Relaxed point defects in InGa2As3 (Cc)

Each is one defect in a periodic cell, named by the atoms that it adds and removes. Nearby atoms may have rearranged, and its site needn't be the most stable one. Unless it was free, the lattice is the bulk crystal's, which may come from another functional.

Co in place of one Ga atom (As24CoGa15In8, atomic moments summing to 1.8 μB), loosely relaxed in r2SCAN+rVV10:
48
Lattice="-5.8799 6.1463 6.6746 -5.8799 -6.1463 6.6746 8.2909 6.1463 6.6838" pbc="T T T"
In -1.189 -1.06 3.333
As -2.384 1.15 4.062
As 1.13 2.954 4.195
In -2.369 1.039 6.679
Ga 1.19 3.025 6.675
Ga -2.338 5.115 6.707
Ga 4.716 5.126 6.684
As -3.659 -1.156 7.318
As -0.001 5.008 7.449
As 7.048 5.01 7.407
As -3.594 3.191 7.55
As 0.111 1.005 7.56
As 3.498 3.184 7.552
Ga -7.052 -3.025 9.973
In -3.536 -1.057 9.961
Ga -7.055 1.008 9.972
Ga 0.042 1.025 10.028
Ga -3.503 3.119 10.019
Ga 3.57 3.122 10.031
Ga -3.496 7.167 10.02
Ga 3.574 7.159 10.038
In 0.086 5.086 10.082
As -4.734 1.135 10.737
As 2.36 1.133 10.775
As -1.171 7.278 10.773
As -8.103 -1.014 10.912
As -1.067 -1.006 10.877
As -8.284 2.931 10.863
As -1.196 2.955 10.908
As -4.587 5.14 10.893
As 2.335 9.097 10.906
As 2.563 5.135 11.004
Ga -8.243 3.024 13.338
Co 2.433 5.12 13.324
In -4.697 1.065 13.356
In 2.361 1.097 13.399
Ga -1.116 3.036 13.39
Ga -4.682 5.131 13.352
In -1.1 7.196 13.396
Ga 2.362 9.138 13.389
As -2.358 5.011 14.112
As -9.308 0.998 14.232
As -2.224 1.014 14.243
As -5.931 3.208 14.223
As 1.217 3.319 14.188
As 1.402 7.025 14.193
Ga -5.844 3.117 16.698
In -2.293 5.085 16.728

Co in place of one Ga atom (As24CoGa15In8, charge +2, atomic moments summing to 1.8 μB), relaxed in r2SCAN+rVV10:
48
Lattice="-5.8799 6.1463 6.6746 -5.8799 -6.1463 6.6746 8.2909 6.1463 6.6838" pbc="T T T"
In -1.204 -1.072 3.392
As -2.383 1.148 4.075
As 1.156 2.948 4.17
In -5.838 -5.077 6.696
Ga -5.846 -1.035 6.685
In -2.37 1.077 6.707
Ga 1.213 3.027 6.652
Ga -2.365 5.113 6.698
Ga 4.723 5.145 6.698
As -3.445 -1.218 7.312
As -0.014 4.993 7.387
As 7.068 5.028 7.439
As 3.524 3.189 7.531
As 0.123 1.026 7.55
As -3.601 3.202 7.553
Ga -7.04 -3.032 10.01
In -3.489 -1.068 9.966
Ga 0.032 1.019 10.025
Ga -3.523 3.124 10.026
Ga 3.573 3.12 10.016
In 0.027 5.08 10.009
Ga -3.492 7.175 9.978
Ga 3.572 7.171 10.048
Ga -7.072 1.007 10.066
As -4.717 1.126 10.726
As -1.176 7.277 10.742
As 2.364 1.142 10.757
As -8.127 -1.033 10.898
As -1.035 -1.011 10.892
As -1.205 2.946 10.872
As 2.501 5.136 10.897
As -4.586 5.15 10.882
As 2.333 9.092 10.905
As -8.321 2.936 10.972
Co -8.192 3.026 13.318
Ga -1.141 3.015 13.349
In -4.739 1.077 13.357
Ga -4.722 5.131 13.363
In -1.152 7.169 13.371
Ga 2.371 9.174 13.391
As -9.182 1.086 14.147
As -2.371 4.972 14.096
As -2.241 1.024 14.242
As -6.028 3.214 14.209
As 1.185 3.196 14.219
As 1.337 7.132 14.263
Ga -5.843 3.114 16.703
In -2.316 5.084 16.722

Co in place of one Ga atom (As24CoGa15In8, charge -2, atomic moments summing to 1.8 μB), relaxed in r2SCAN+rVV10:
48
Lattice="-5.8799 6.1463 6.6746 -5.8799 -6.1463 6.6746 8.2909 6.1463 6.6838" pbc="T T T"
In -1.202 -1.059 3.347
As -2.409 1.142 4.111
As 1.123 2.952 4.185
Ga 1.191 3.025 6.648
Ga -2.358 -3.049 6.714
In -2.383 0.966 6.728
Ga -2.355 5.122 6.664
Ga 4.749 5.121 6.682
As -3.732 -1.167 7.357
As -0.037 4.995 7.419
As 7.072 5.012 7.419
As -3.583 3.181 7.535
As 3.49 3.192 7.528
As 0.122 1.005 7.554
In -3.493 -1.065 9.932
Ga -7.072 -3.055 9.955
Ga 0.069 1.026 10.02
Ga -7.057 1.06 9.976
Ga -3.497 3.115 10.006
Ga 3.548 3.191 10.013
In 0.13 5.085 10.039
Ga 3.562 7.078 10.028
Ga -3.489 7.169 10.002
As -4.726 1.129 10.743
As 2.383 1.162 10.776
As -1.169 7.272 10.757
As -8.116 -1.004 10.877
As -1.038 -1.006 10.893
As -8.315 2.947 10.91
As -1.191 2.957 10.885
As -4.59 5.139 10.893
As 2.361 9.065 10.901
As 2.519 5.127 11.064
In -4.687 1.046 13.35
In 2.365 1.101 13.401
Ga -1.085 2.994 13.375
Ga -4.639 5.127 13.362
Co 2.319 5.153 13.409
In -1.082 7.219 13.381
Ga 2.373 9.151 13.386
As -2.321 4.999 14.089
As -9.304 1.019 14.215
As -2.225 0.996 14.233
As -5.901 3.2 14.228
As 1.201 3.268 14.196
As 1.371 7.116 14.229
Ga -5.819 3.114 16.701
In -2.309 5.086 16.707

Co in place of one Ga atom (As24CoGa15In8, charge -4), relaxed in r2SCAN+rVV10:
48
Lattice="-5.8799 6.1463 6.6746 -5.8799 -6.1463 6.6746 8.2909 6.1463 6.6838" pbc="T T T"
In -1.207 -1.067 3.339
As -2.431 1.125 4.111
As 1.088 2.969 4.155
Ga 1.176 3.045 6.607
Ga -2.399 5.135 6.627
Ga -2.35 -2.998 6.724
In -2.37 0.922 6.745
Ga 4.769 5.116 6.675
As -3.81 -1.164 7.351
As -0.079 5.009 7.363
As 0.157 1.014 7.548
As -3.583 3.164 7.511
As 3.457 3.217 7.509
Ga -7.124 -3.064 9.897
In -3.445 -1.072 9.918
Ga -7.084 1.068 9.89
Ga 0.096 1.049 10.022
Ga -3.499 3.102 9.981
Ga 3.525 3.245 10.014
In 0.151 5.096 9.989
Ga 3.535 7.03 10.015
Ga -3.498 7.188 9.99
As -4.74 1.112 10.702
As -8.14 -0.996 10.849
As 2.396 1.185 10.79
As -1.175 7.269 10.756
As -0.976 -1.007 10.891
As -8.328 2.946 10.906
As -1.193 2.976 10.868
As -4.586 5.137 10.878
As 2.381 9.045 10.902
As 2.48 5.136 11.151
In -4.682 1.038 13.304
In 2.327 1.154 13.441
Ga -1.059 2.998 13.373
Ga -4.619 5.131 13.352
Co 2.383 5.099 13.363
In -1.028 7.264 13.402
Ga 2.351 9.059 13.409
As -2.309 5.023 14.061
As 1.207 11.128 14.086
As -9.308 1.043 14.2
As -2.225 0.993 14.208
As -5.873 3.195 14.225
As 1.225 3.398 14.157
As 1.445 6.931 14.158
Ga -5.786 3.092 16.701
In -2.336 5.091 16.685

Co in place of one Ga atom (As24CoGa15In8, charge -3, atomic moments summing to 1 μB), loosely relaxed in r2SCAN+rVV10:
48
Lattice="-5.8799 6.1463 6.6746 -5.8799 -6.1463 6.6746 8.2909 6.1463 6.6838" pbc="T T T"
In -1.204 -1.062 3.349
As -2.424 1.129 4.119
As 1.101 2.959 4.191
Ga 1.196 3.027 6.644
Ga -2.39 -3.016 6.726
In -2.404 0.938 6.747
Ga -2.362 5.127 6.681
Ga 4.766 5.119 6.673
As -3.831 -1.162 7.356
As -0.027 5.006 7.414
As 7.081 4.998 7.421
As -3.587 3.175 7.542
As 3.506 3.186 7.509
As 0.121 1.008 7.555
Ga -7.106 -3.062 9.949
In -3.488 -1.07 9.929
Ga -7.079 1.058 9.942
Ga 0.078 1.037 10.025
Ga -3.498 3.108 10.011
Ga 3.547 3.201 9.998
In 0.141 5.093 10.036
Ga 3.552 7.079 10
Ga -3.499 7.179 10.014
As -4.738 1.123 10.739
As 2.384 1.172 10.789
As -1.171 7.271 10.762
As -8.12 -1.002 10.896
As -1.019 -1.005 10.887
As -8.32 2.946 10.913
As -1.187 2.971 10.889
As -4.586 5.137 10.9
As 2.36 9.058 10.909
As 2.532 5.138 11.071
In -4.674 1.056 13.34
Co 2.312 5.118 13.313
In 2.343 1.138 13.431
Ga -1.049 3.022 13.384
Ga -4.638 5.129 13.369
In -1.03 7.216 13.396
Ga 2.352 9.09 13.412
As -2.322 5.012 14.101
As -9.307 1.026 14.228
As -2.194 1.013 14.206
As -5.912 3.202 14.225
As 1.243 3.36 14.205
As 1.442 6.977 14.204
Ga -5.81 3.107 16.7
In -2.315 5.087 16.727

Co in place of one Ga atom (As24CoGa15In8, charge -1, atomic moments summing to 2.6 μB), loosely relaxed in r2SCAN+rVV10:
48
Lattice="-5.8799 6.1463 6.6746 -5.8799 -6.1463 6.6746 8.2909 6.1463 6.6838" pbc="T T T"
In -1.199 -1.097 3.362
As -2.39 1.13 4.096
As 1.133 2.949 4.209
In -5.84 -5.085 6.704
Ga -5.842 -1.032 6.687
In -2.386 1.017 6.717
Ga 1.19 3.025 6.676
Ga 4.745 5.127 6.669
Ga -2.366 5.161 6.699
As -3.515 -1.251 7.371
As -0.024 5.009 7.411
As 7.064 5.017 7.427
As -3.587 3.2 7.546
As 3.506 3.193 7.543
As 0.116 1.001 7.552
Ga -7.057 -3.033 10.022
In -3.514 -1.06 9.974
Ga -7.058 1.047 10.013
Ga 0.042 1.02 10.011
Ga -3.528 3.123 10.011
Ga 3.608 3.111 10.018
In 0.039 5.09 10.017
Ga -3.514 7.165 9.974
Ga 3.59 7.167 10.025
As -1.191 7.286 10.746
As -4.729 1.132 10.751
As 2.356 1.143 10.769
As -8.122 -1.004 10.904
As -1.046 -1.013 10.884
As -1.212 2.95 10.882
As -4.594 5.145 10.897
As 2.507 5.13 10.899
As 2.33 9.096 10.889
As -8.3 2.929 10.959
Co -8.187 3.023 13.314
Ga -1.135 3.02 13.35
In -4.704 1.092 13.373
Ga -4.678 5.096 13.367
In -1.131 7.198 13.352
Ga 2.396 9.175 13.366
As -2.349 5.003 14.098
As -2.221 1.005 14.235
As -9.237 1.107 14.198
As -6.002 3.211 14.19
As 1.165 3.194 14.232
As 1.336 7.14 14.236
Ga -5.842 3.115 16.651
In -2.297 5.091 16.709

Co in place of one Ga atom (As24CoGa15In8, charge +1, atomic moments summing to 1.1 μB), relaxed in r2SCAN+rVV10:
48
Lattice="-5.8799 6.1463 6.6746 -5.8799 -6.1463 6.6746 8.2909 6.1463 6.6838" pbc="T T T"
In -1.212 -1.074 3.385
As -2.39 1.148 4.09
As 1.15 2.948 4.184
In -5.831 -5.076 6.696
Ga -5.831 -1.046 6.677
In -2.374 1.066 6.71
Ga 1.215 3.032 6.67
Ga -2.362 5.123 6.692
Ga 4.73 5.145 6.699
As -3.439 -1.24 7.324
As -0.019 4.997 7.403
As 7.069 5.027 7.439
As -3.604 3.206 7.55
As 3.529 3.186 7.539
As 0.118 1.027 7.551
Ga -7.046 -3.03 10.012
In -3.494 -1.067 9.971
Ga -7.066 1.006 10.045
Ga 0.041 1.023 10.015
Ga -3.536 3.13 10.011
Ga 3.57 3.117 10.024
In 0.029 5.077 10.015
Ga -3.493 7.179 9.971
Ga 3.579 7.17 10.036
As -4.726 1.13 10.732
As -1.182 7.279 10.746
As 2.363 1.138 10.766
As -8.131 -1.027 10.906
As -1.042 -1.005 10.895
As -1.213 2.942 10.873
As 2.502 5.136 10.898
As -4.6 5.156 10.884
As 2.325 9.09 10.897
As -8.319 2.929 10.974
Co -8.166 3.024 13.304
Ga -1.141 3.013 13.337
In -4.735 1.078 13.355
Ga -4.713 5.135 13.357
In -1.148 7.165 13.365
Ga 2.372 9.171 13.379
As -9.178 1.102 14.149
As -2.369 4.971 14.105
As -2.242 1.025 14.246
As -6.024 3.22 14.209
As 1.186 3.194 14.226
As 1.338 7.124 14.249
Ga -5.853 3.117 16.705
In -2.31 5.081 16.716
